Relaxed surfaces of Li3PSe4 (Pmn21)

Miller indices refer to the conventional cell with roughly a = 8.1 Å, b = 6.9 Å, c = 6.5 Å. A slab's termination, or an adsorbate's site, needn't be the most stable one. Unless it was free, the lattice is the bulk crystal's, which may come from another functional.

A (110) slab (12 Li, 4 P and 16 Se atoms), relaxed in r2SCAN:
32
Lattice="6.5505 0 0 0 10.7184 0 0 0 23.5227" pbc="T T F"
Se 0.734 10.284 7.013
Se 4.01 7.289 7.442
Li 3.128 9.67 7.677
Li 6.393 8.1 7.822
Li 3.273 3.085 8.257
Se 0.748 2.87 8.359
P 0.07 0.819 8.693
Se 4.377 0.895 8.713
Se 1.111 6.629 9.39
P 3.33 6.741 9.455
Se 4.086 4.726 9.974
Li 0.09 4.486 10.204
Se 0.759 10.711 10.652
Li 3.33 10.669 10.834
Se 4.062 8.194 10.96
Li 0.11 8.158 11.166
Li 3.385 3.903 12.357
Se 0.787 3.867 12.563
Li 0.055 1.392 12.689
Se 4.034 1.351 12.87
Li 3.365 7.576 13.319
Se 0.811 7.336 13.548
P 0.055 5.32 14.067
Se 4.386 5.433 14.133
Se 1.102 0.448 14.81
P 3.345 0.524 14.83
Se 4.023 9.192 15.164
Li 6.548 8.977 15.266
Li 3.118 3.961 15.701
Li 6.403 2.392 15.845
Se 0.735 4.772 16.08
Se 4.009 1.777 16.509

A (010) slab (12 Li, 4 P and 16 Se atoms), relaxed in r2SCAN:
32
Lattice="6.5505 0 0 0 8.1849 0 0 0 25.5987" pbc="T T F"
Se 3.919 2.279 6.911
Se 3.919 5.906 6.911
Li 6.328 2.084 7.586
Li 6.328 6.101 7.586
P 3.317 4.092 7.999
Se 1.091 4.092 8.095
Li 3.414 0 8.303
Se 0.79 0 8.55
Se 4.14 4.092 10.076
Li 0.172 4.092 10.442
P 0.06 0 10.642
Se 4.397 0 10.702
Li 3.339 2.148 11.453
Li 3.339 6.037 11.453
Se 0.802 1.803 11.683
Se 0.802 6.382 11.683
Se 4.077 2.289 13.916
Se 4.077 5.896 13.916
Li 0.064 1.944 14.146
Li 0.064 6.241 14.146
Se 1.121 4.092 14.896
P 3.335 4.092 14.956
Li 3.447 0 15.156
Se 0.865 0 15.523
Se 4.066 4.092 17.049
Li 0.139 4.092 17.295
Se 4.366 0 17.503
P 0.042 0 17.599
Li 3.053 2.009 18.013
Li 3.053 6.176 18.013
Se 0.644 1.813 18.687
Se 0.644 6.372 18.687

A (120) slab (24 Li, 8 P and 32 Se atoms), relaxed in r2SCAN:
64
Lattice="6.5505 0 0 0 17.7725 0 0 0 27.6953" pbc="T T F"
Se 3.987 4.289 6.911
Se 0.729 7.323 7.364
Li 6.361 4.999 7.48
Li 3.124 6.514 7.8
Se 3.91 1.019 8.438
P 3.315 3.122 8.646
Se 1.085 3.203 8.636
Li 6.337 1.158 9.052
P 0.068 8.034 9.333
Se 4.373 8.081 9.385
Se 0.732 10.101 9.605
Li 3.257 10.319 9.572
Se 3.926 14.757 10.114
Se 4.099 4.051 10.522
Li 3.395 17.34 10.598
Li 0.158 4.122 10.817
Li 6.319 15.139 10.772
Se 0.785 17.419 10.783
Li 3.339 6.452 11.038
Se 0.774 6.71 10.989
Se 4.122 11.489 11.626
Li 0.115 11.113 11.864
Se 1.121 13.404 11.892
P 3.335 13.555 11.852
Li 3.351 2.811 12.579
P 0.054 0.482 12.702
Se 4.393 0.539 12.765
Se 0.814 2.546 12.919
Se 4.057 7.268 13.349
Li 0.062 7.533 13.316
Li 3.444 9.928 13.637
Se 4.127 14.387 13.75
Se 0.852 9.85 13.946
Li 0.169 14.308 14.058
Se 0.782 16.969 14.346
Li 3.337 16.704 14.38
Se 4.089 3.918 14.776
Se 1.117 5.925 14.931
P 3.33 5.983 14.994
Li 0.076 3.653 15.117
P 0.06 10.681 15.844
Se 4.397 10.833 15.803
Li 3.39 13.123 15.831
Se 0.846 12.748 16.069
Li 0.063 0.012 16.657
Se 4.049 17.527 16.706
Li 3.434 2.342 16.878
Se 4.06 6.818 16.912
Li 3.044 9.098 16.923
Li 0.119 6.897 17.098
Se 0.823 2.414 17.173
Se 0.651 9.479 17.581
Li 6.532 13.918 18.123
Se 4.007 14.136 18.09
Se 1.097 16.156 18.31
P 3.344 16.203 18.362
Li 3.061 5.306 18.643
P 0.04 3.343 19.049
Se 4.36 3.261 19.06
Se 0.635 5.445 19.257
Li 6.4 17.723 19.896
Li 3.086 1.465 20.215
Se 4.004 16.914 20.332
Se 0.712 2.175 20.784

A (230) slab (36 Li, 12 P and 48 Se atoms), relaxed in r2SCAN with the first 48 atoms held:
96
Lattice="6.5505 0 0 0 28.1869 0 0 0 27.9341" pbc="T T F"
Li 6.549 25.401 11.049
Li 6.549 11.194 11.113
P 0.014 18.283 11.056
Se 4.349 18.32 11.122
Se 0.741 20.374 11.068
Se 4.016 25.069 11.064
Li 3.37 27.693 11.082
Se 0.764 27.791 11.256
Se 4.04 14.489 12.659
Li 3.274 2.9 12.802
Li 0.095 14.587 12.833
Se 4.016 21.907 12.847
Se 1.074 23.96 12.793
Li 3.274 16.879 12.866
Se 0.741 17.211 12.851
P 3.289 23.997 12.859
P 0.014 0.625 13.066
Se 4.349 0.662 13.132
Se 0.741 2.715 13.078
Se 4.016 7.411 13.074
Li 6.549 7.742 13.059
Li 3.37 10.035 13.091
Li 6.549 21.722 13.123
Se 0.764 10.133 13.266
Se 4.04 25.017 14.669
Se 1.074 6.301 14.802
Li 3.274 13.428 14.811
Li 0.095 25.116 14.843
Se 4.016 4.248 14.856
P 3.289 6.338 14.868
Li 3.274 27.408 14.875
Se 0.741 27.739 14.86
Li 6.549 4.064 15.132
P 0.014 11.153 15.076
Se 4.349 11.19 15.141
Se 0.741 13.244 15.087
Se 4.016 17.939 15.083
Li 6.549 18.271 15.068
Li 3.37 20.563 15.101
Se 0.764 20.661 15.275
Se 4.04 7.359 16.678
Se 1.074 16.83 16.812
Li 3.274 23.956 16.821
Li 0.095 7.457 16.853
Li 3.274 9.749 16.885
Se 0.741 10.081 16.87
Se 4.016 14.776 16.866
P 3.289 16.867 16.878
Se 3.931 3.818 6.97
Se 0.666 6.875 7.108
Li 6.306 4.577 7.442
Li 3.062 6.119 7.616
Se 3.851 0.711 8.783
P 3.257 2.826 8.81
Se 1.027 2.919 8.78
Li 3.163 10.034 8.947
P 0 7.792 8.991
Se 0.642 9.882 9.007
Se 3.966 14.39 8.997
Se 4.305 7.81 9.051
Se 0.679 17.375 9.163
Li 6.244 0.983 9.466
Li 6.366 15.067 9.453
Li 3.105 16.705 9.604
Se 4.043 3.91 10.598
Li 0.107 4.09 10.843
Se 0.717 6.673 10.789
Se 1.068 13.415 10.808
Li 3.279 6.356 10.863
Se 4.011 11.35 10.91
P 3.288 13.438 10.857
Li 3.234 20.546 10.908
Li 6.509 14.604 17.026
Se 0.735 23.8 17.024
Se 3.992 0.291 17.145
Li 0.004 0.607 17.071
Li 3.383 2.873 17.091
P 0.013 21.712 17.077
Se 4.344 21.735 17.126
Se 0.768 3.053 17.336
Li 6.381 18.445 18.33
Li 2.969 5.981 18.468
Li 3.09 20.084 18.481
Se 3.955 17.776 18.771
Se 0.691 20.76 18.937
Se 3.917 25.269 18.927
Se 1.029 27.34 18.883
P 3.276 27.358 18.943
Li 6.438 25.116 18.987
P 6.532 4.137 19.124
Se 4.303 4.044 19.154
Se 0.576 6.253 19.151
Li 6.337 0.844 20.318
Li 3.03 2.386 20.492
Se 3.941 0.088 20.826
Se 0.656 3.145 20.964
